Relaxed point defects in Sr2Al2O5 (Ima2)

Each is one defect in a periodic cell, named by the atoms that it adds and removes. Nearby atoms may have rearranged, and its site needn't be the most stable one. Unless it was free, the lattice is the bulk crystal's, which may come from another functional.

Be in place of one Al atom (Al19BeO50Sr20, charge -1), loosely relaxed in r2SCAN:
90
Lattice="-7.4335 2.7735 8.1345 7.4335 2.7735 8.1345 -7.4335 8.3206 -2.7115" pbc="T T T"
O -2.118 3.056 -0.077
O -5.323 8.59 -0.077
Sr -5.789 5.462 -0.005
Al -7.435 8.303 -0.011
O -7.536 9.69 1.344
O -0.089 1.39 1.351
O -7.327 6.94 1.354
O -3.715 7.342 1.769
O -5.33 5.265 2.623
O -2.103 5.265 2.624
Sr -1.644 2.834 2.691
Al -7.425 5.547 2.713
Al -0.007 5.548 2.713
Sr -9.086 8.255 2.73
Sr -5.758 8.385 2.714
Sr -1.674 8.384 2.715
Al -3.716 5.938 2.816
O 0.107 4.168 4.06
O -7.294 6.921 4.075
O -0.137 6.921 4.075
O -7.537 9.724 4.062
O -3.716 6.568 4.439
O -11.15 10.096 4.483
O -5.322 3.039 5.339
O -2.11 3.04 5.338
O 2.099 2.504 5.357
Al -0.001 2.774 5.395
Sr 1.653 5.609 5.444
O -9.534 8.034 5.351
Al -7.397 8.329 5.422
Al -0.037 8.329 5.421
O -5.327 8.611 5.358
O -2.105 8.611 5.357
Sr -5.779 11.049 5.431
Sr -1.652 11.05 5.43
Al -3.716 2.358 5.541
Sr -5.701 5.489 5.478
Sr -1.731 5.489 5.479
Al 3.717 3.168 5.552
Al -3.716 7.916 5.564
Al -11.15 8.7 5.551
O -7.506 4.149 6.768
O 0.074 4.15 6.768
O -7.298 6.951 6.775
O -0.134 6.951 6.776
O -7.537 9.697 6.77
O 0.105 9.697 6.77
O -3.715 7.214 7.149
O 3.717 3.746 7.204
O -11.149 9.284 7.202
Sr -5.739 2.867 8.145
Sr -1.693 2.866 8.144
O -5.328 5.328 8.112
O -2.107 5.327 8.113
Al -7.29 5.544 8.128
Al -0.142 5.544 8.128
O 2.121 5.83 8.057
Sr -9.074 8.235 8.128
O -5.327 10.8 8.063
O -2.104 10.8 8.062
Al -7.428 11.075 8.123
O -9.539 11.364 8.059
Sr -5.682 8.312 8.172
Sr -1.75 8.314 8.171
Al 3.718 5.152 8.264
Be -3.715 6.026 8.263
Al -11.148 10.685 8.255
Al -3.716 11.477 8.265
O 0.091 4.165 9.486
O -7.312 6.925 9.494
O -0.12 6.925 9.493
O -7.538 9.713 9.489
O -7.329 12.464 9.479
O -3.716 6.643 9.778
O 3.717 4.558 9.92
O -3.716 12.04 9.924
Sr -5.705 5.491 10.804
Sr -1.727 5.493 10.805
Sr 1.645 5.609 10.826
O -5.343 8.609 10.816
O -2.088 8.609 10.815
Sr -5.778 11.027 10.864
Al -3.715 7.933 10.951
O -0.105 6.94 12.194
O -7.328 12.497 12.196
O -3.716 7.313 12.597
O -2.099 5.274 13.491
Al 0.005 5.548 13.529
O -5.333 10.809 13.486
Sr -1.651 8.381 13.578

Be in place of one Al atom (Al19BeO50Sr20, charge +1), loosely relaxed in r2SCAN:
90
Lattice="-7.4335 2.7735 8.1345 7.4335 2.7735 8.1345 -7.4335 8.3206 -2.7115" pbc="T T T"
O -2.066 3.019 -0.085
O -5.026 8.856 -0.107
Sr -5.715 5.622 0.025
Al -7.729 8.285 -0.024
O -7.34 6.974 1.321
O -7.65 9.672 1.333
O -0.21 1.35 1.375
O -3.696 7.3 1.706
O -5.356 5.299 2.632
O -2.14 5.256 2.627
Sr -1.731 2.806 2.716
Al -7.37 5.533 2.698
Al -0.273 5.5 2.672
Sr -9.129 8.185 2.726
Sr -5.762 8.439 2.658
Sr -1.63 8.351 2.748
Al -3.742 5.959 2.8
O 0.028 4.199 4.046
O -0.055 6.871 4.044
O -7.308 6.956 4.045
O -7.64 9.73 4.072
O -3.685 6.575 4.407
O -11.122 10.129 4.491
Sr 1.671 5.577 5.349
O -9.584 7.972 5.31
O -5.197 8.685 5.34
Sr -1.689 10.972 5.294
O 1.842 2.626 5.391
Al -0.095 2.778 5.405
O -5.25 3.14 5.4
O -2.086 3.127 5.41
Al -7.586 8.313 5.386
Al 0.081 8.344 5.438
O -1.995 8.506 5.425
Sr -5.791 11.006 5.419
Al 3.527 3.103 5.493
Sr -5.747 5.613 5.459
Sr -1.652 5.576 5.45
Al -3.655 7.91 5.531
Al -11.155 8.731 5.534
Al -3.672 2.399 5.572
O -7.407 6.973 6.73
O -7.563 9.694 6.735
O -7.526 4.103 6.766
O -0.035 6.945 6.806
O 0.111 9.723 6.789
O 0.019 4.268 6.862
O 3.668 3.842 7.072
O -3.729 7.064 7.073
O -11.101 9.4 7.144
O -5.58 5.435 8.122
Al -7.475 5.552 8.127
O 2.185 5.907 8.071
Be -4.173 6.008 8.107
Sr -1.683 8.229 8.124
Sr -9.118 8.259 8.096
Sr -5.783 8.358 8.096
O -2.175 10.7 8.083
O -5.392 10.822 8.08
Al -7.396 11.072 8.145
O -9.318 11.305 8.119
Sr -1.656 2.93 8.214
Al 3.756 5.141 8.221
Al 0.362 5.624 8.162
Al -3.761 11.447 8.246
Sr -5.712 2.927 8.307
Al -10.988 10.774 8.252
O -2.855 5.402 8.884
O 0.16 4.23 9.493
O -7.418 6.941 9.503
O -0.023 6.9 9.477
O -7.523 9.662 9.5
O -7.22 12.489 9.553
O -3.634 6.435 9.687
O 3.717 4.463 9.826
O -3.704 12.164 9.851
O -4.923 8.672 10.474
Sr -5.824 5.53 10.829
O -1.874 8.431 10.791
Sr -5.729 10.926 10.838
Sr 1.741 5.613 10.882
Al -3.493 7.874 10.89
Sr -1.591 5.431 11.056
O -0.008 6.917 12.248
O -7.234 12.502 12.213
O -3.726 7.177 12.454
O -2.488 4.956 13.448
O -5.336 10.816 13.512
Al 0.358 5.566 13.607
Sr -1.655 8.286 13.563

Be in place of one Al atom (Al19BeO50Sr20, atomic moments summing to 0.8 μB), loosely relaxed in r2SCAN:
90
Lattice="-7.4335 2.7735 8.1345 7.4335 2.7735 8.1345 -7.4335 8.3206 -2.7115" pbc="T T T"
O -2.04 3.024 -0.079
O -4.975 8.918 -0.085
Sr -5.769 5.604 0.025
Al -7.754 8.287 -0.005
O -7.351 6.974 1.335
O -7.64 9.672 1.349
O -0.2 1.368 1.396
O -3.693 7.324 1.719
O -2.175 5.242 2.617
O -5.351 5.29 2.611
Sr -5.763 8.451 2.563
Sr -1.714 2.811 2.747
Al -7.382 5.535 2.722
Al -0.325 5.532 2.699
Sr -1.642 8.385 2.742
Al -3.751 5.971 2.811
Sr -9.137 8.196 2.854
O 0.021 4.204 4.054
O -7.228 6.949 4.072
O -0.145 6.888 4.065
O -7.533 9.697 4.082
O -3.696 6.568 4.435
O -11.196 10.05 4.46
Sr 1.668 5.615 5.296
O -9.868 7.783 5.29
O -5.271 8.632 5.319
Sr -1.655 11.019 5.313
O 1.907 2.609 5.38
Al -0.025 2.787 5.412
O -5.255 3.121 5.372
O -2.064 3.061 5.434
Al -7.141 8.338 5.396
Al 0.03 8.361 5.448
O -2.061 8.577 5.409
Sr -5.743 11.059 5.434
Al 3.577 3.133 5.492
Sr -5.702 5.549 5.531
Al -11.3 8.69 5.544
Sr -9.081 11.097 5.452
Al -3.676 2.385 5.575
Sr -1.72 5.513 5.58
Al -3.682 7.909 5.559
O -7.338 7.003 6.731
O -7.458 9.675 6.747
O -7.483 4.135 6.776
O 0.1 4.218 6.826
O -0.109 6.926 6.833
O 0.084 9.746 6.801
O 3.699 3.825 7.096
O -3.763 7.164 7.124
O -11.156 9.403 7.142
O -2.948 4.82 7.999
Sr -9.093 8.262 8
Al -7.464 5.583 8.149
Al 0.339 5.597 8.132
O 2.189 5.9 8.055
O -2.184 10.711 8.082
O -5.381 10.829 8.082
Al -7.38 11.061 8.146
O -9.314 11.279 8.08
Al 3.774 5.155 8.218
O -5.573 5.514 8.196
Be -4.04 6 8.231
Sr -1.741 8.233 8.185
Al -10.983 10.767 8.246
Sr -5.657 3.007 8.328
Sr -5.721 8.329 8.262
Al -3.756 11.462 8.255
O 0.153 4.225 9.46
O -0.04 6.881 9.478
O -7.442 6.97 9.522
O -7.543 9.678 9.517
O -7.233 12.489 9.521
O -3.581 6.571 9.683
O 3.716 4.481 9.83
O -3.696 12.157 9.855
O -4.963 8.781 10.654
Sr -5.755 5.596 10.814
O -1.879 8.471 10.839
Sr -1.644 5.442 10.948
Sr 1.724 5.619 10.881
Al -3.524 7.877 10.88
Sr -5.748 10.999 10.87
O -0.017 6.907 12.234
O -7.277 12.533 12.202
O -3.724 7.217 12.484
O -2.406 5.028 13.424
Sr -1.641 8.315 13.549
Al 0.314 5.57 13.587
O -5.503 10.857 13.561

Sn in place of one Al atom (Al19O50SnSr20, charge -1), loosely relaxed in r2SCAN:
90
Lattice="-7.4335 2.7735 8.1345 7.4335 2.7735 8.1345 -7.4335 8.3206 -2.7115" pbc="T T T"
O -2.614 3.46 -0.203
Sr -5.715 5.35 0.077
Sn -7.265 8.305 0.077
O -0.27 1.569 1.251
O -7.372 6.739 1.553
O -3.82 7.476 1.605
O -4.772 4.875 2.328
Sr -1.766 3.029 2.594
O -1.899 5.545 2.606
Al -3.578 6.033 2.643
Sr -1.607 8.354 2.702
Sr -9.185 8.28 2.809
Sr -5.783 8.308 2.899
O 0.035 4.206 4.099
O -0.079 6.956 4.114
O -7.626 9.726 4.091
O -0.397 1.564 4.183
O -3.814 6.668 4.247
O -7.4 6.897 4.167
O -11.16 9.978 4.386
O 2.401 2.191 5.252
Al -0.385 2.869 5.447
O -5.386 3.078 5.415
O -2.249 3.221 5.402
Sr -5.752 5.503 5.407
Al -0.02 8.261 5.424
O -2.119 8.546 5.361
O -5.335 8.587 5.42
Sr -5.814 11.006 5.381
Sr -1.671 11 5.446
Al -3.782 2.41 5.523
Al 3.83 3.079 5.548
Sr 1.636 5.532 5.467
Sr -1.759 5.611 5.455
Al -3.738 7.88 5.512
O -9.489 8.108 5.452
Al -7.516 8.306 5.483
Al -11.139 8.691 5.588
Sr -9.167 11.128 5.571
O 0.098 9.533 6.722
O 0.002 4.089 6.766
O -7.548 4.164 6.787
O -7.343 6.924 6.831
O -0.137 6.89 6.798
O -7.464 9.648 6.783
O -3.686 6.974 7.014
O -11.246 9.519 7.123
O 3.724 3.773 7.156
O -5.403 5.279 8.018
O -2.018 5.256 8.137
Al -7.201 5.574 8.119
O 1.861 5.631 8.094
Sr -1.748 8.231 8.137
O -2.147 10.669 8.083
O -5.307 10.788 8.055
Al -10.951 10.926 8.122
Sr -5.702 2.824 8.157
Al 3.535 5.159 8.237
Al -0.07 5.472 8.158
Sr -5.655 8.32 8.152
Sr -9.065 8.381 8.164
Al -7.324 11.036 8.17
O -9.211 11.11 8.236
Al -3.704 11.468 8.231
Al -3.722 5.698 8.378
O 0.089 4.097 9.514
O -7.275 6.949 9.495
O -7.332 9.717 9.534
O -7.26 12.475 9.539
O -0.212 6.871 9.569
O -3.727 6.806 9.734
O 3.753 4.483 9.828
O -3.717 12.158 9.837
O -3.913 4.038 9.9
Sr -1.735 5.327 10.861
Sr 1.641 5.564 10.85
Al -0.357 8.256 10.936
Al -7.371 8.376 10.857
O -5.366 8.593 10.937
O -2.171 8.656 10.928
Sr -5.713 11.046 10.93
Sr -5.729 5.517 10.976
Al -3.755 7.946 11.026
O -0.133 6.96 12.216
O -7.287 12.476 12.241
O -3.715 7.216 12.599
O -1.96 5.274 13.549
O -5.236 10.671 13.547
Al -0.002 5.546 13.576
Sr -1.76 8.398 13.747

Sn in place of one Al atom (Al19O50SnSr20, atomic moments summing to 0.7 μB), loosely relaxed in r2SCAN:
90
Lattice="-7.4335 2.7735 8.1345 7.4335 2.7735 8.1345 -7.4335 8.3206 -2.7115" pbc="T T T"
O -2.51 3.398 -0.132
Sr -5.688 5.35 0.147
Sn -7.543 8.298 0.066
O -0.216 1.505 1.306
O -7.334 6.78 1.523
O -3.855 7.424 1.632
O -4.524 4.692 2.227
Sr -1.821 3.094 2.568
O -1.845 5.597 2.662
Al -3.544 5.999 2.653
Sr -1.596 8.366 2.769
Sr -9.231 8.309 2.908
Sr -5.81 8.328 2.868
O 0.045 4.194 4.115
O -7.426 6.897 4.14
O -0.023 6.971 4.137
O -7.648 9.758 4.08
O -0.375 1.522 4.17
O -3.892 6.615 4.24
O -11.154 9.962 4.375
O 2.413 2.188 5.285
O -2.343 8.684 5.307
Al -0.396 2.881 5.447
O -5.388 3.078 5.413
O -2.242 3.224 5.383
Sr -5.788 5.492 5.426
Sr -1.739 5.658 5.432
Al 0.271 8.252 5.436
O -5.479 8.53 5.391
Sr -5.8 11.014 5.372
Sr -1.686 10.996 5.378
Al -3.781 2.421 5.52
Al 3.855 3.07 5.528
Sr 1.676 5.474 5.479
Al -3.858 7.885 5.457
O -9.525 8.072 5.467
Al -7.447 8.302 5.49
Al -11.146 8.706 5.605
Sr -9.158 11.132 5.573
O 0.002 4.109 6.769
O -7.534 4.168 6.815
O -7.334 6.917 6.837
O -0.1 6.918 6.793
O 0.14 9.573 6.751
O -7.48 9.653 6.785
O -3.735 7.003 6.959
O 3.721 3.849 7.088
O -11.244 9.502 7.145
O -5.395 5.28 8.034
O -2.05 5.274 8.124
Al -7.204 5.574 8.134
O 1.876 5.637 8.097
Sr -1.764 8.198 8.065
O -2.169 10.646 8.091
O -5.312 10.776 8.068
Sr -5.671 2.856 8.191
Al 3.557 5.176 8.241
Al -0.05 5.481 8.154
Sr -5.678 8.325 8.175
Sr -9.058 8.362 8.169
Al -10.928 10.878 8.181
Al -7.337 11.029 8.173
Al -3.721 11.466 8.23
Al -3.733 5.793 8.288
O -9.204 11.11 8.253
O 0.087 4.109 9.511
O -7.273 6.924 9.503
O -7.327 9.711 9.533
O -7.255 12.472 9.544
O -0.217 6.905 9.565
O -3.736 6.833 9.677
O 3.762 4.421 9.789
O -3.706 12.183 9.817
O -4.043 3.976 10.078
Sr 1.634 5.561 10.849
Sr -1.762 5.326 10.858
Al -0.396 8.278 10.925
Al -7.359 8.389 10.875
O -5.364 8.584 10.949
O -2.185 8.695 10.874
Sr -5.697 11.049 10.873
Sr -5.72 5.527 10.994
Al -3.748 7.946 10.985
O -0.134 6.974 12.202
O -7.223 12.464 12.268
O -3.673 7.155 12.52
O -1.923 5.285 13.572
Al 0.024 5.542 13.575
O -5.275 10.714 13.587
Sr -1.752 8.383 13.763

Pb in place of one Al atom (Al19O50PbSr20, charge +1), loosely relaxed in r2SCAN:
90
Lattice="-7.4335 2.7735 8.1345 7.4335 2.7735 8.1345 -7.4335 8.3206 -2.7115" pbc="T T T"
O -5.189 8.79 -0.162
O -2.122 3.107 -0.103
Sr -5.718 5.36 0.024
Pb -7.432 8.323 -0.013
O -0.194 1.519 1.264
O -7.248 6.84 1.454
O -3.794 7.347 1.761
O -2.103 5.35 2.631
Sr -1.711 2.961 2.728
O -5.32 5.206 2.664
Sr -1.677 8.359 2.702
Al -3.742 5.954 2.832
Sr -9.134 8.239 2.844
Sr -5.733 8.419 2.848
O 0.087 4.209 4.073
O -7.315 6.914 4.097
O -0.088 6.925 4.051
O -7.551 9.717 4.099
O -0.182 1.478 4.167
O -3.751 6.561 4.468
O -11.142 10.076 4.468
O -2.064 8.542 5.345
Sr -1.692 10.974 5.331
O 2.067 2.534 5.371
O -5.326 3.024 5.357
O -2.113 3.099 5.377
Sr -5.755 5.468 5.432
Sr -1.686 5.52 5.434
Sr 1.679 5.582 5.435
O -9.535 8.048 5.381
Al 0.03 8.257 5.36
O -5.307 8.635 5.369
Sr -5.767 11.053 5.449
Al -3.7 2.376 5.541
Al -0.027 2.833 5.47
Al 3.705 3.157 5.547
Al -7.431 8.327 5.456
Al -3.704 7.935 5.551
Al -11.162 8.701 5.557
O 0.195 9.578 6.686
O -7.549 4.149 6.754
O 0.089 4.145 6.788
O -0.086 6.905 6.774
O -7.315 6.96 6.778
O -7.527 9.691 6.787
O 3.736 3.752 7.193
O -3.72 7.314 7.181
O -11.194 9.311 7.198
Sr -5.731 2.867 8.039
O -2.242 10.628 7.983
O -5.361 5.295 8.058
O -2.115 5.268 8.07
Al -0.008 5.503 8.13
Al -7.448 5.619 8.082
O 2.094 5.749 8.084
Sr -9.102 8.297 8.14
Sr -5.744 8.412 8.147
O -5.38 10.873 8.082
Al -7.433 11.093 8.132
O -9.488 11.311 8.087
Sr -1.68 2.825 8.164
Sr -1.68 8.245 8.155
Al 3.737 5.142 8.262
Al -3.736 5.93 8.256
Al -11.121 10.705 8.255
Al -3.749 11.482 8.252
O 0.083 4.154 9.485
O -0.103 6.877 9.494
O -7.335 6.97 9.487
O -7.519 9.732 9.495
O -7.337 12.471 9.486
O 3.766 4.558 9.913
O -3.698 6.563 9.885
O -3.656 12.078 9.892
Al -7.425 8.363 10.833
O -5.314 8.594 10.775
O -2.067 8.586 10.8
Sr -5.743 11.042 10.837
Sr -1.685 5.45 10.859
Sr -5.75 5.627 10.865
Sr 1.665 5.561 10.852
Al 0.011 8.248 10.887
Al -3.692 7.939 10.971
O -0.115 6.922 12.202
O -7.319 12.486 12.172
O -3.713 7.309 12.602
O -2.124 5.236 13.494
Al -0.004 5.533 13.522
O -5.315 10.766 13.46
Sr -1.682 8.38 13.575

Pb in place of one Al atom (Al19O50PbSr20, charge -1), loosely relaxed in r2SCAN:
90
Lattice="-7.4335 2.7735 8.1345 7.4335 2.7735 8.1345 -7.4335 8.3206 -2.7115" pbc="T T T"
O -2.713 3.548 -0.205
Sr -5.689 5.265 0.112
Pb -6.789 8.33 0.091
O -0.171 1.588 1.231
O -7.305 6.704 1.59
O -3.859 7.437 1.647
O -4.825 4.87 2.45
Sr -1.71 2.995 2.603
O -1.908 5.525 2.619
Al -3.589 6.004 2.691
Sr -9.138 8.252 2.655
Sr -1.606 8.326 2.726
Sr -5.714 8.353 3.078
O 0.056 4.229 4.088
O -0.036 6.936 4.095
O -7.663 9.672 4.094
O -0.331 1.559 4.15
O -7.394 6.918 4.196
O -3.783 6.702 4.277
O -11.162 9.965 4.38
O -1.926 8.469 5.347
O 2.205 2.339 5.363
Al -0.302 2.83 5.44
O -5.297 3.106 5.387
O -2.179 3.157 5.377
Sr -5.746 5.479 5.364
Sr -1.712 5.572 5.431
O -9.559 8.056 5.443
Al 0.012 8.245 5.418
O -4.997 8.865 5.41
Sr -5.841 11.059 5.396
Al -3.727 2.384 5.505
Sr 1.65 5.509 5.478
Al -3.571 7.939 5.506
Al -7.724 8.278 5.461
Sr -9.179 11.111 5.528
Al 3.755 3.074 5.574
Al -11.183 8.688 5.585
Sr -1.681 10.971 5.583
O 0.182 9.522 6.717
O -7.497 9.605 6.741
O -0.016 4.075 6.761
O -7.566 4.158 6.778
O -0.106 6.843 6.808
O -7.341 6.922 6.816
O -3.64 7.063 6.99
O 3.754 3.833 7.147
O -11.26 9.488 7.135
O -2.568 10.38 7.95
Sr -5.706 2.847 8.007
O -5.342 5.298 7.957
O -2.072 5.218 8.116
Al -7.135 5.603 8.112
O 1.832 5.571 8.145
Sr -1.665 8.251 8.14
Sr -5.628 8.44 8.056
O -5.501 10.95 8.07
Al -0.09 5.453 8.169
Sr -9.053 8.369 8.197
Al -10.936 10.858 8.177
O -9.22 11.07 8.228
Al -7.375 11.07 8.172
Al -3.849 11.461 8.209
Al 3.52 5.167 8.265
Al -3.703 5.846 8.266
O -0.001 4.102 9.512
O -7.225 6.983 9.468
O -7.354 9.728 9.527
O -0.23 6.838 9.588
O -7.347 12.501 9.553
O -3.71 6.822 9.698
O -3.71 12.131 9.819
O 3.765 4.503 9.851
O -4.074 3.995 10.165
Sr -1.823 5.309 10.848
Al -7.353 8.391 10.843
Sr 1.594 5.54 10.889
Al -0.351 8.227 10.941
O -5.336 8.61 10.902
O -2.144 8.649 10.944
Sr -5.728 11.074 10.911
Sr -5.68 5.68 10.983
Al -3.728 7.962 10.99
O -0.188 6.948 12.235
O -7.29 12.498 12.206
O -3.723 7.14 12.525
O -5.277 10.669 13.532
O -2.056 5.216 13.562
Al -0.14 5.535 13.577
Sr -1.795 8.356 13.772

Pb in place of one Al atom (Al19O50PbSr20, atomic moments summing to 0.9 μB), loosely relaxed in r2SCAN:
90
Lattice="-7.4335 2.7735 8.1345 7.4335 2.7735 8.1345 -7.4335 8.3206 -2.7115" pbc="T T T"
O -2.606 3.468 -0.214
Pb -7.371 8.326 -0.005
Sr -5.657 5.292 0.12
O -0.224 1.638 1.178
O -7.194 6.718 1.558
O -3.779 7.352 1.748
Sr -1.725 3.021 2.626
O -4.882 4.893 2.557
O -1.899 5.469 2.647
Sr -1.625 8.361 2.717
Al -3.572 5.948 2.79
Sr -9.138 8.283 2.807
Sr -5.744 8.403 2.886
O 0.078 4.245 4.09
O -7.37 6.907 4.132
O -0.031 6.941 4.063
O -7.589 9.71 4.102
O -0.256 1.581 4.199
O -3.716 6.593 4.41
O -11.141 10.011 4.415
Sr -5.739 5.461 5.304
O -2.001 8.526 5.338
O -5.21 8.688 5.346
O 2.126 2.477 5.391
O -5.353 3.019 5.374
O -2.162 3.147 5.371
Sr -1.673 5.55 5.435
O -9.483 8.08 5.393
Al 0.04 8.226 5.372
Al -7.55 8.311 5.449
Sr -5.804 11.042 5.411
Sr -1.664 10.987 5.378
Al -3.725 2.383 5.512
Al -0.166 2.863 5.472
Sr 1.673 5.545 5.471
Al -3.648 7.945 5.524
Al 3.729 3.137 5.567
Al -11.131 8.672 5.57
O -7.503 4.165 6.746
O 0.285 9.474 6.667
O 0.019 4.111 6.789
O -7.281 6.945 6.787
O -0.089 6.86 6.786
O -7.504 9.665 6.77
O -3.676 7.29 7.141
O 3.746 3.779 7.194
O -11.187 9.367 7.168
O -2.362 10.528 7.924
O -12.426 11.727 7.888
O -5.296 5.274 7.993
Sr -5.71 2.817 8.076
O -2.113 5.232 8.092
Al -7.113 5.622 8.067
O 1.885 5.609 8.134
Sr -1.619 8.263 8.105
Sr -5.69 8.476 8.104
O -5.431 10.943 8.074
Al -7.412 11.098 8.143
O -9.4 11.241 8.137
Sr -1.704 2.799 8.198
Al -0.039 5.474 8.157
Al -3.7 5.939 8.246
Sr -9.061 8.348 8.169
Al -3.773 11.477 8.218
Al 3.565 5.16 8.266
Al -11.068 10.732 8.252
O -7.241 6.993 9.449
O 0.019 4.12 9.498
O -7.436 9.766 9.501
O -0.183 6.852 9.554
O 3.77 4.543 9.882
O -3.707 6.592 9.863
O -3.663 12.098 9.851
Al -7.379 8.393 10.825
O -5.311 8.611 10.795
O -2.119 8.629 10.827
Sr -1.725 5.394 10.891
Sr 1.628 5.525 10.856
Al -0.294 8.247 10.916
Sr -5.725 11.064 10.869
Sr -5.763 5.641 10.967
Al -3.715 7.936 10.98
O 0.084 4.172 12.23
O -0.153 6.944 12.208
O -7.29 12.492 12.191
O -3.702 7.27 12.591
O -2.091 5.244 13.546
O -5.234 10.676 13.466
Al 0.015 5.539 13.553
Sr -1.73 8.384 13.745

Cu in place of one Al atom (Al19CuO50Sr20, charge -2), loosely relaxed in r2SCAN:
90
Lattice="-7.4335 2.7735 8.1345 7.4335 2.7735 8.1345 -7.4335 8.3206 -2.7115" pbc="T T T"
O -2.594 3.453 -0.201
Cu -7.416 8.29 0.046
Sr -5.767 5.4 0.116
O -0.132 1.625 1.208
O -7.324 6.73 1.543
O -3.818 7.392 1.681
O -4.993 4.989 2.546
Sr -1.626 2.945 2.636
O -1.944 5.435 2.62
Al -3.608 5.964 2.74
Sr -9.044 8.274 2.757
Sr -5.813 8.332 2.786
Sr -1.638 8.322 2.751
O -0.113 1.461 4.118
O 0.12 4.228 4.075
O -0.053 6.954 4.113
O -7.543 9.696 4.096
O -7.352 6.895 4.155
O -3.71 6.641 4.346
O -11.158 10.015 4.415
O -5.241 3.041 5.28
O -2.084 3.054 5.339
Sr -5.725 5.432 5.31
O -2.018 8.532 5.31
O 2.099 2.46 5.421
Al -0.049 2.784 5.422
Sr -1.687 5.51 5.428
O -9.473 8.107 5.41
Al -0.048 8.304 5.442
O -5.285 8.619 5.353
Sr -5.803 11.033 5.442
Al -3.67 2.337 5.49
Sr 1.648 5.586 5.488
Al -3.667 7.952 5.522
Al -7.421 8.298 5.46
Sr -9.115 11.083 5.466
Al 3.698 3.139 5.608
Al -11.126 8.685 5.575
Sr -1.666 11.019 5.572
O -7.539 4.159 6.733
O 0.043 4.09 6.769
O -7.266 6.934 6.807
O -0.142 6.88 6.805
O -7.441 9.641 6.774
O 0.154 9.588 6.769
O -3.656 7.162 7.064
O 3.718 3.793 7.233
O -11.209 9.373 7.181
O -3.024 10.165 7.582
O -5.313 5.263 7.937
O -2.113 5.188 8.088
Al -7.111 5.605 8.081
Sr -1.664 8.348 8.132
Sr -5.581 8.52 8.133
Sr -5.742 2.83 8.224
Al -0.084 5.481 8.166
O 1.868 5.661 8.156
Sr -9.004 8.331 8.165
Al -10.945 10.764 8.195
O -9.252 11.092 8.195
Al -7.417 11.097 8.187
O -5.583 11.076 8.154
Al -3.905 11.469 8.204
Al 3.544 5.19 8.299
Al -3.711 5.882 8.251
O -0.017 4.125 9.492
O -7.183 7.021 9.46
O -0.256 6.833 9.563
O -7.396 9.748 9.557
O -3.741 6.715 9.787
O -3.605 12.003 9.85
O 3.761 4.579 9.932
O -4.28 3.801 10.246
Sr -1.842 5.311 10.842
Al -7.316 8.39 10.843
Sr -5.777 5.488 10.901
Sr 1.557 5.567 10.882
Al -0.324 8.243 10.9
O -5.315 8.676 10.869
O -2.154 8.653 10.899
Sr -5.751 11.13 10.93
Al -3.743 7.951 11.01
O -0.224 6.941 12.211
O -7.327 12.519 12.231
O 0.011 4.206 12.278
O -3.729 7.252 12.612
O -5.253 10.717 13.518
O -2.139 5.221 13.567
Al -0.167 5.545 13.583
Sr -1.735 8.424 13.732

Cu in place of one Al atom (Al19CuO50Sr20), loosely relaxed in r2SCAN:
90
Lattice="-7.4335 2.7735 8.1345 7.4335 2.7735 8.1345 -7.4335 8.3206 -2.7115" pbc="T T T"
O -1.821 2.965 0.028
Sr -5.832 5.525 0.043
Cu -7.459 8.313 0.072
O -7.455 6.997 1.384
O -7.436 9.647 1.38
O -0.074 1.322 1.471
O -3.995 7.379 1.523
O -2.51 5.113 2.432
O -5.614 5.388 2.644
Sr -1.613 2.896 2.748
Al -3.967 5.982 2.671
Sr -1.727 8.178 2.738
Sr -5.792 8.37 2.834
Sr -9.052 8.25 2.941
O 0.181 4.21 4.102
O -0.104 6.855 4.074
O -3.773 6.818 4.183
O -7.319 6.947 4.172
O -7.463 9.709 4.171
O -11.261 9.992 4.288
O -4.672 3.415 4.929
Sr -1.785 5.448 5.344
Al -3.469 2.324 5.409
O -1.82 2.898 5.433
Sr -5.709 5.469 5.431
O -9.872 7.864 5.367
Al -0.074 8.229 5.381
O -1.988 8.461 5.363
O -5.274 8.658 5.438
O 2.041 2.52 5.468
Al 0.073 2.829 5.525
Al -3.664 7.936 5.534
Al -7.143 8.347 5.514
Al -11.353 8.715 5.511
Sr -9.134 11.012 5.495
Sr -5.717 11.132 5.549
Al 3.673 3.151 5.584
Sr 1.729 5.654 5.608
Sr -1.729 10.95 5.57
O -7.538 4.072 6.766
O -0.19 6.881 6.816
O -7.259 6.993 6.802
O -7.455 9.655 6.806
O 0.132 4.184 6.851
O -3.723 6.924 6.929
O 0.04 9.75 6.884
O -11.279 9.507 7.051
O 3.782 3.863 7.166
O -3.234 10.009 7.471
O 2.562 6.165 8.009
O -2.162 5.145 8.101
O -5.494 5.292 8.073
Al -7.351 5.63 8.108
Al -10.945 10.834 8.116
Sr -5.776 2.848 8.196
Al -0.329 5.492 8.155
Sr -9.088 8.259 8.171
Sr -1.781 8.291 8.167
Sr -5.551 8.47 8.161
O -9.24 11.083 8.233
Al -7.422 11.078 8.211
O -5.609 11.09 8.223
Al -3.911 11.404 8.19
Al 3.945 5.211 8.295
Al -3.81 5.783 8.282
O 0.019 4.199 9.489
O -0.216 6.866 9.502
O -7.2 6.968 9.553
O -7.43 9.65 9.577
O -3.727 6.829 9.679
O -3.486 11.959 9.798
O 3.812 4.482 9.883
O -4.103 3.956 10.11
Sr -1.835 5.346 10.848
Sr -5.708 5.501 10.894
Sr 1.645 5.648 10.854
Al -0.097 8.238 10.911
Al -7.085 8.363 10.882
O -2.018 8.598 10.883
O -5.23 8.734 10.893
Sr -5.759 11.183 10.893
Al -3.651 7.977 10.981
O -7.404 12.49 12.237
O 0.032 4.214 12.298
O -0.226 6.885 12.251
O -3.711 7.196 12.533
O -2.219 5.117 13.544
Al -0.369 5.487 13.589
Sr -1.674 8.401 13.634
O -5.57 10.908 13.553
